Relaxed crystal structures

Zr6CuTe2 (P-62m), relaxed in r2SCAN:
{"group": "P-62m", "cell": {"a": 7.654, "c": 3.817}, "sites": [["Zr", "3f", 0.4077, 0, 0], ["Zr", "3g", 0.7604, 0, 0.5], ["Cu", "1a", 0, 0, 0], ["Te", "2d", "1/3", "2/3", 0.5]]}

Zr3Ti3NiTe2 (P-62m), relaxed in r2SCAN:
{"group": "P-62m", "cell": {"a": 7.361, "c": 3.691}, "sites": [["Zr", "3f", 0.3987, 0, 0], ["Ti", "3g", 0.7709, 0, 0.5], ["Ni", "1a", 0, 0, 0], ["Te", "2d", "1/3", "2/3", 0.5]]}

Hf3Zr3NiTe2 (P-62m), relaxed in r2SCAN:
{"group": "P-62m", "cell": {"a": 7.641, "c": 3.707}, "sites": [["Zr", "3f", 0.4061, 0, 0], ["Hf", "3g", 0.7651, 0, 0.5], ["Ni", "1a", 0, 0, 0], ["Te", "2d", "1/3", "2/3", 0.5]]}

Hf3Zr3NiTe2 (Amm2), relaxed in r2SCAN:
{"group": "Amm2", "cell": {"a": 3.695, "b": 13.241, "c": 7.664}, "sites": [["Hf", "2a", 0, 0, 0.405], ["Zr", "4d", 0, 0.2038, 0.8007], ["Zr", "2b", 0.5, 0, 0.7661], ["Hf", "4e", 0.5, 0.1175, 0.1236], ["Ni", "2a", 0, 0, 0.0067], ["Te", "4e", 0.5, 0.3337, 0.0037]]}

Hf3Zr3NiTe2 (I4mm), relaxed in r2SCAN:
{"group": "I4mm", "cell": {"a": 3.569, "c": 32.505}, "sites": [["Ni", "2a", 0, 0, 0], ["Hf", "2a", 0, 0, 0.5447], ["Hf", "2a", 0, 0, 0.4546], ["Hf", "2a", 0, 0, 0.0995], ["Zr", "2a", 0, 0, 0.8992], ["Zr", "2a", 0, 0, 0.6555], ["Zr", "2a", 0, 0, 0.3424], ["Te", "2a", 0, 0, 0.1978], ["Te", "2a", 0, 0, 0.8]]}
